Relaxed structures from a DFT study of Al(CH3CH(CH2)CH3)2Br adsorbed on Al-terminated γ-TiAl(110)

They can include metastable forms and reference structures, such as a clean host or a free molecule. Learned potentials proposed many of the starting structures, and made any amorphous part.

A slab (Al65BrC8H18Ti48), relaxed in rev-vdW-DF2 with the first 64 atoms held:
140
Lattice="13.8647 0 0 -4.3372 13.1689 0 0 0 27.5" pbc="T T F"
Al 5.795 0.823 6
Al 12.727 0.823 6
Al 3.519 2.469 6
Al 10.452 2.469 6
Al 1.244 4.115 6
Al 8.177 4.115 6
Al -1.031 5.761 6
Al 5.901 5.761 6
Al 3.626 7.407 6
Al 10.559 7.407 6
Al 1.351 9.054 6
Al 8.283 9.054 6
Al -0.924 10.7 6
Al 6.008 10.7 6
Al -3.2 12.346 6
Al 3.733 12.346 6
Ti 3.466 0 7.404
Ti 10.399 0 7.404
Ti 1.191 1.646 7.404
Ti 8.123 1.646 7.404
Ti -1.084 3.292 7.404
Ti 5.848 3.292 7.404
Ti 3.573 4.938 7.404
Ti 10.505 4.938 7.404
Ti 1.298 6.584 7.404
Ti 8.23 6.584 7.404
Ti -0.978 8.23 7.404
Ti 5.955 8.23 7.404
Ti -3.253 9.877 7.404
Ti 3.679 9.877 7.404
Ti 1.404 11.523 7.404
Ti 8.337 11.523 7.404
Al 5.795 0.823 8.808
Al 12.727 0.823 8.808
Al 3.519 2.469 8.808
Al 10.452 2.469 8.808
Al 1.244 4.115 8.808
Al 8.177 4.115 8.808
Al -1.031 5.761 8.808
Al 5.901 5.761 8.808
Al 3.626 7.407 8.808
Al 10.559 7.407 8.808
Al 1.351 9.054 8.808
Al 8.283 9.054 8.808
Al -0.924 10.7 8.808
Al 6.008 10.7 8.808
Al -3.2 12.346 8.808
Al 3.733 12.346 8.808
Ti 3.466 0 10.212
Ti 10.399 0 10.212
Ti 1.191 1.646 10.212
Ti 8.123 1.646 10.212
Ti -1.084 3.292 10.212
Ti 5.848 3.292 10.212
Ti 3.573 4.938 10.212
Ti 10.505 4.938 10.212
Ti 1.298 6.584 10.212
Ti 8.23 6.584 10.212
Ti -0.978 8.23 10.212
Ti 5.955 8.23 10.212
Ti -3.253 9.877 10.212
Ti 3.679 9.877 10.212
Ti 1.404 11.523 10.212
Ti 8.337 11.523 10.212
Al 5.787 0.819 11.626
Al 12.731 0.828 11.615
Al 3.519 2.454 11.641
Al 10.452 2.475 11.623
Al 1.245 4.107 11.623
Al 8.173 4.123 11.628
Al -1.034 5.759 11.628
Al 5.894 5.765 11.637
Al 3.627 7.402 11.637
Al 10.554 7.407 11.628
Al 1.351 9.049 11.632
Al 8.282 9.059 11.633
Al -0.923 10.705 11.635
Al 6.011 10.702 11.632
Al -3.182 12.349 11.638
Al 3.736 12.347 11.624
Ti 10.408 0.013 13.032
Ti 8.13 1.663 13.035
Ti 5.838 3.303 13.045
Ti 12.781 3.285 13.032
Ti 10.496 4.943 13.044
Ti 1.294 6.573 13.043
Ti -0.985 8.217 13.045
Ti 10.61 9.876 13.047
Ti 1.408 11.516 13.037
Ti 8.362 11.548 13.05
Ti 3.467 -0.001 13.144
Ti 1.205 1.634 13.057
Ti 3.554 4.904 13.07
Ti 8.22 6.596 13.058
Ti 5.958 8.24 13.063
Ti 3.682 9.876 13.051
Al 5.84 0.839 14.315
Al 12.715 0.838 14.339
Al 1.221 4.109 14.348
Al 3.751 12.359 14.337
Al 10.45 2.478 14.356
Al 8.166 4.121 14.366
Al -1.038 5.752 14.359
Al 5.884 5.756 14.378
Al 3.621 7.397 14.368
Al 10.554 7.41 14.368
Al 1.348 9.041 14.358
Al 8.292 9.079 14.377
Al -0.925 10.67 14.353
Al 6.02 10.717 14.363
Al 3.522 2.498 14.54
Al -3.234 12.298 14.513
Al 3.399 0.29 16.012
H 1.681 11.657 16.319
H 3.932 3.271 16.449
C 3.697 2.255 16.854
H 0.928 2.703 16.929
Br -3.344 12.81 16.968
H 6.491 0.78 17.177
H 4.698 1.939 17.207
H 1.752 4.255 17.282
H -0.69 11.294 17.261
C 1.386 11.895 17.364
C -0.109 12.233 17.369
C 1.507 3.256 17.686
H 1.102 9.781 17.838
C 2.251 13.066 17.834
H 3.319 12.796 17.85
C 2.783 2.511 18.075
H 2.753 10.378 18.157
C 1.684 10.645 18.199
H -0.399 12.624 18.367
H 2.488 1.539 18.508
H 0.854 3.406 18.559
H 3.868 4.269 18.773
H 6.303 0.21 18.853
C 3.551 3.284 19.153
H 1.414 10.807 19.256
H 4.454 2.739 19.468
H 2.925 3.45 20.044

A slab (Al65BrC8H18Ti48), relaxed in rev-vdW-DF2 with the first 64 atoms held:
140
Lattice="13.8647 0 0 -4.3372 13.1689 0 0 0 27.5" pbc="T T F"
Al 5.795 0.823 6
Al 12.727 0.823 6
Al 3.519 2.469 6
Al 10.452 2.469 6
Al 1.244 4.115 6
Al 8.177 4.115 6
Al -1.031 5.761 6
Al 5.901 5.761 6
Al 3.626 7.407 6
Al 10.559 7.407 6
Al 1.351 9.054 6
Al 8.283 9.054 6
Al -0.924 10.7 6
Al 6.008 10.7 6
Al -3.2 12.346 6
Al 3.733 12.346 6
Ti 3.466 0 7.404
Ti 10.399 0 7.404
Ti 1.191 1.646 7.404
Ti 8.123 1.646 7.404
Ti -1.084 3.292 7.404
Ti 5.848 3.292 7.404
Ti 3.573 4.938 7.404
Ti 10.505 4.938 7.404
Ti 1.298 6.584 7.404
Ti 8.23 6.584 7.404
Ti -0.978 8.23 7.404
Ti 5.955 8.23 7.404
Ti -3.253 9.877 7.404
Ti 3.679 9.877 7.404
Ti 1.404 11.523 7.404
Ti 8.337 11.523 7.404
Al 5.795 0.823 8.808
Al 12.727 0.823 8.808
Al 3.519 2.469 8.808
Al 10.452 2.469 8.808
Al 1.244 4.115 8.808
Al 8.177 4.115 8.808
Al -1.031 5.761 8.808
Al 5.901 5.761 8.808
Al 3.626 7.407 8.808
Al 10.559 7.407 8.808
Al 1.351 9.054 8.808
Al 8.283 9.054 8.808
Al -0.924 10.7 8.808
Al 6.008 10.7 8.808
Al -3.2 12.346 8.808
Al 3.733 12.346 8.808
Ti 3.466 0 10.212
Ti 10.399 0 10.212
Ti 1.191 1.646 10.212
Ti 8.123 1.646 10.212
Ti -1.084 3.292 10.212
Ti 5.848 3.292 10.212
Ti 3.573 4.938 10.212
Ti 10.505 4.938 10.212
Ti 1.298 6.584 10.212
Ti 8.23 6.584 10.212
Ti -0.978 8.23 10.212
Ti 5.955 8.23 10.212
Ti -3.253 9.877 10.212
Ti 3.679 9.877 10.212
Ti 1.404 11.523 10.212
Ti 8.337 11.523 10.212
Al 5.792 0.821 11.628
Al 12.72 0.826 11.637
Al 3.515 2.469 11.629
Al 10.452 2.464 11.637
Al 1.243 4.12 11.633
Al 8.176 4.111 11.631
Al -1.028 5.764 11.632
Al 5.903 5.767 11.635
Al 3.643 7.411 11.638
Al 10.562 7.408 11.624
Al 8.275 9.05 11.626
Al 1.354 9.059 11.615
Al -0.924 10.705 11.623
Al 6.008 10.684 11.641
Al 3.733 12.338 11.623
Al -3.204 12.353 11.628
Ti 3.457 0.005 13.044
Ti 8.12 1.635 13.043
Ti 5.841 3.28 13.046
Ti 3.572 4.939 13.047
Ti 1.323 6.61 13.05
Ti 8.234 6.577 13.037
Ti -0.968 8.243 13.033
Ti -3.246 9.893 13.035
Ti 1.405 11.516 13.032
Ti 8.326 11.533 13.045
Ti 1.181 1.657 13.058
Ti -1.081 3.301 13.063
Ti 10.508 4.937 13.051
Ti 5.955 8.23 13.144
Ti 3.693 9.864 13.056
Ti 6.043 13.134 13.071
Al 10.576 7.42 14.337
Al 1.339 9.069 14.339
Al 8.328 9.069 14.314
Al 3.71 12.34 14.349
Al 5.788 0.814 14.359
Al 12.71 0.818 14.378
Al 3.515 2.472 14.368
Al 10.448 2.458 14.368
Al 1.253 4.14 14.376
Al 8.174 4.103 14.358
Al 5.901 5.732 14.353
Al -1.019 5.779 14.363
Al -0.926 10.708 14.356
Al -3.21 12.352 14.366
Al 3.592 7.361 14.512
Al 6.011 10.728 14.542
Al 5.887 8.519 16.015
H 8.509 6.717 16.307
H 6.431 11.499 16.448
C 6.191 10.485 16.854
H 3.424 10.943 16.937
Br 3.486 7.878 16.968
H 8.991 9.002 17.176
H 7.192 10.165 17.205
H 6.14 6.352 17.263
H 4.254 12.493 17.286
C 8.217 6.95 17.354
C 6.723 7.29 17.367
C 4.007 11.494 17.692
H 7.932 4.834 17.813
H 10.153 7.842 17.843
C 9.086 8.116 17.828
H 9.584 5.425 18.13
C 5.282 10.746 18.077
C 8.516 5.693 18.18
H 6.439 7.683 18.365
H 4.985 9.775 18.512
H 3.357 11.648 18.567
H 8.803 8.424 18.85
H 6.373 12.502 18.77
H 8.251 5.848 19.239
C 6.055 11.518 19.153
H 6.958 10.972 19.466
H 5.432 11.687 20.045

A slab (Al65BrC8H18Ti48), relaxed in rev-vdW-DF2 with the first 64 atoms held:
140
Lattice="13.8647 0 0 -4.3372 13.1689 0 0 0 27.5" pbc="T T F"
Al 5.795 0.823 6
Al 12.727 0.823 6
Al 3.519 2.469 6
Al 10.452 2.469 6
Al 1.244 4.115 6
Al 8.177 4.115 6
Al -1.031 5.761 6
Al 5.901 5.761 6
Al 3.626 7.407 6
Al 10.559 7.407 6
Al 1.351 9.054 6
Al 8.283 9.054 6
Al -0.924 10.7 6
Al 6.008 10.7 6
Al -3.2 12.346 6
Al 3.733 12.346 6
Ti 3.466 0 7.404
Ti 10.399 0 7.404
Ti 1.191 1.646 7.404
Ti 8.123 1.646 7.404
Ti -1.084 3.292 7.404
Ti 5.848 3.292 7.404
Ti 3.573 4.938 7.404
Ti 10.505 4.938 7.404
Ti 1.298 6.584 7.404
Ti 8.23 6.584 7.404
Ti -0.978 8.23 7.404
Ti 5.955 8.23 7.404
Ti -3.253 9.877 7.404
Ti 3.679 9.877 7.404
Ti 1.404 11.523 7.404
Ti 8.337 11.523 7.404
Al 5.795 0.823 8.808
Al 12.727 0.823 8.808
Al 3.519 2.469 8.808
Al 10.452 2.469 8.808
Al 1.244 4.115 8.808
Al 8.177 4.115 8.808
Al -1.031 5.761 8.808
Al 5.901 5.761 8.808
Al 3.626 7.407 8.808
Al 10.559 7.407 8.808
Al 1.351 9.054 8.808
Al 8.283 9.054 8.808
Al -0.924 10.7 8.808
Al 6.008 10.7 8.808
Al -3.2 12.346 8.808
Al 3.733 12.346 8.808
Ti 3.466 0 10.212
Ti 10.399 0 10.212
Ti 1.191 1.646 10.212
Ti 8.123 1.646 10.212
Ti -1.084 3.292 10.212
Ti 5.848 3.292 10.212
Ti 3.573 4.938 10.212
Ti 10.505 4.938 10.212
Ti 1.298 6.584 10.212
Ti 8.23 6.584 10.212
Ti -0.978 8.23 10.212
Ti 5.955 8.23 10.212
Ti -3.253 9.877 10.212
Ti 3.679 9.877 10.212
Ti 1.404 11.523 10.212
Ti 8.337 11.523 10.212
Al 5.807 0.823 11.625
Al 12.728 0.821 11.628
Al 3.529 2.473 11.621
Al 1.249 4.126 11.62
Al 8.177 4.107 11.614
Al -1.037 5.77 11.626
Al 5.899 5.753 11.62
Al 3.616 7.402 11.621
Al 10.555 7.407 11.631
Al 1.336 9.056 11.631
Al 8.279 9.052 11.628
Al -0.926 10.702 11.635
Al 6.006 10.706 11.633
Al -3.201 12.349 11.633
Al 3.749 12.348 11.647
Al 10.459 2.454 11.656
Ti 3.476 0.011 13.036
Ti 1.22 1.68 13.033
Ti -1.064 3.319 13.026
Ti 5.863 3.279 13.033
Ti 3.574 4.941 13.036
Ti 10.498 4.912 13.043
Ti 1.282 6.593 13.05
Ti 8.222 6.571 13.029
Ti 5.932 8.201 13.032
Ti 3.643 9.852 13.032
Ti 10.419 0 13.137
Ti 8.155 1.635 13.075
Ti -0.996 8.231 13.066
Ti 10.6 9.885 13.055
Ti 1.423 11.54 13.062
Ti 8.326 11.522 13.053
Al 12.801 0.871 14.318
Al 8.158 4.121 14.326
Al 8.262 9.028 14.345
Al 5.974 10.612 14.327
Al 5.796 0.835 14.351
Al 3.532 2.48 14.356
Al 1.25 4.131 14.359
Al -1.054 5.747 14.373
Al 5.896 5.751 14.352
Al 3.612 7.401 14.365
Al 10.539 7.395 14.362
Al 1.341 9.067 14.378
Al -0.927 10.714 14.367
Al -3.191 12.37 14.353
Al 3.69 12.288 14.521
Al 10.532 2.541 14.738
Al 6.221 13 15.802
H 8.553 11.167 16.506
H 11.183 4.818 16.583
H -0.818 3.132 16.748
C 10.3 2.851 16.752
H 9.219 3.073 16.852
Br 3.946 12.579 17.021
H 12.561 0.447 17.255
C 11.13 4.006 17.339
H 6.332 10.264 17.272
H 10.457 1.958 17.387
C 7.459 12.82 17.362
C 8.161 11.46 17.503
C 12.56 3.556 17.643
H -0.686 4.394 18.001
H 7.686 9.39 18.027
C 7.189 10.371 17.96
H -3.773 12.294 18.095
H 6.909 13.058 18.291
H 12.56 2.778 18.425
H 9.461 4.977 18.361
C 9.364 11.545 18.448
H 9.883 10.576 18.524
C 10.469 4.596 18.589
H 11.064 5.428 19.001
H 6.775 10.612 18.953
H 10.369 3.829 19.375
H 9.044 11.84 19.46

A slab (Al65BrC8H18Ti48), relaxed in rev-vdW-DF2 with the first 64 atoms held:
140
Lattice="13.8647 0 0 -4.3372 13.1689 0 0 0 27.5" pbc="T T F"
Al 5.795 0.823 6
Al 12.727 0.823 6
Al 3.519 2.469 6
Al 10.452 2.469 6
Al 1.244 4.115 6
Al 8.177 4.115 6
Al -1.031 5.761 6
Al 5.901 5.761 6
Al 3.626 7.407 6
Al 10.559 7.407 6
Al 1.351 9.054 6
Al 8.283 9.054 6
Al -0.924 10.7 6
Al 6.008 10.7 6
Al -3.2 12.346 6
Al 3.733 12.346 6
Ti 3.466 0 7.404
Ti 10.399 0 7.404
Ti 1.191 1.646 7.404
Ti 8.123 1.646 7.404
Ti -1.084 3.292 7.404
Ti 5.848 3.292 7.404
Ti 3.573 4.938 7.404
Ti 10.505 4.938 7.404
Ti 1.298 6.584 7.404
Ti 8.23 6.584 7.404
Ti -0.978 8.23 7.404
Ti 5.955 8.23 7.404
Ti -3.253 9.877 7.404
Ti 3.679 9.877 7.404
Ti 1.404 11.523 7.404
Ti 8.337 11.523 7.404
Al 5.795 0.823 8.808
Al 12.727 0.823 8.808
Al 3.519 2.469 8.808
Al 10.452 2.469 8.808
Al 1.244 4.115 8.808
Al 8.177 4.115 8.808
Al -1.031 5.761 8.808
Al 5.901 5.761 8.808
Al 3.626 7.407 8.808
Al 10.559 7.407 8.808
Al 1.351 9.054 8.808
Al 8.283 9.054 8.808
Al -0.924 10.7 8.808
Al 6.008 10.7 8.808
Al -3.2 12.346 8.808
Al 3.733 12.346 8.808
Ti 3.466 0 10.212
Ti 10.399 0 10.212
Ti 1.191 1.646 10.212
Ti 8.123 1.646 10.212
Ti -1.084 3.292 10.212
Ti 5.848 3.292 10.212
Ti 3.573 4.938 10.212
Ti 10.505 4.938 10.212
Ti 1.298 6.584 10.212
Ti 8.23 6.584 10.212
Ti -0.978 8.23 10.212
Ti 5.955 8.23 10.212
Ti -3.253 9.877 10.212
Ti 3.679 9.877 10.212
Ti 1.404 11.523 10.212
Ti 8.337 11.523 10.212
Al 5.789 0.822 11.634
Al 12.724 0.816 11.63
Al 3.522 2.463 11.636
Al 10.451 2.473 11.63
Al 1.251 4.113 11.628
Al 8.177 4.121 11.634
Al -1.026 5.762 11.624
Al 5.908 5.761 11.636
Al 3.631 7.402 11.629
Al 10.561 7.413 11.62
Al 1.352 9.049 11.625
Al 8.284 9.072 11.641
Al -0.93 10.696 11.617
Al 6.017 10.703 11.63
Al -3.216 12.34 11.641
Al 3.727 12.345 11.624
Ti 10.386 -0.001 13.033
Ti 1.197 1.639 13.045
Ti 8.118 1.648 13.05
Ti -1.073 3.307 13.04
Ti 10.512 4.951 13.038
Ti 1.308 6.577 13.044
Ti -0.98 8.228 13.028
Ti 5.964 8.228 13.049
Ti 3.677 9.868 13.04
Ti 1.395 11.515 13.035
Ti 5.85 3.293 13.064
Ti 3.586 4.931 13.059
Ti 8.248 6.621 13.063
Ti 10.6 9.886 13.056
Ti -0.897 13.14 13.06
Ti 8.338 11.531 13.155
Al 12.715 0.876 14.326
Al 10.58 7.407 14.345
Al -0.914 10.672 14.333
Al 5.983 10.687 14.339
Al 3.713 12.335 14.34
Al 5.782 0.812 14.365
Al 3.514 2.446 14.376
Al 10.452 2.481 14.353
Al 1.252 4.107 14.366
Al 8.186 4.129 14.366
Al -1.021 5.766 14.356
Al 5.921 5.774 14.379
Al 3.636 7.407 14.368
Al 1.351 9.045 14.354
Al 8.263 9.028 14.524
Al -3.155 12.355 14.546
Al 8.665 11.634 16.039
H 5.694 12.79 16.336
H -2.355 12.911 16.397
C -3.291 12.458 16.809
H -2.237 9.855 16.868
Br 8.629 9.247 17.032
H 5.82 10.402 17.11
H 0.517 0.192 17.167
H -0.899 11 17.196
H 12.212 0.499 17.293
C 6.021 12.576 17.378
C 7.55 12.611 17.396
C -1.814 10.542 17.617
H 4.361 11.201 17.744
C 5.462 11.209 17.773
H 10.108 1.504 17.94
C -2.81 11.627 18.022
H 8.653 0.509 18.198
C 9.754 0.509 18.255
H 7.919 12.29 18.392
H -1.505 9.941 18.486
H 10.184 11.13 18.485
H -1.31 13.072 18.668
H 5.779 10.94 18.795
C -2.193 12.552 19.078
H 10.04 0.37 19.311
H 1.426 0.149 19.409
H -1.869 11.982 19.963
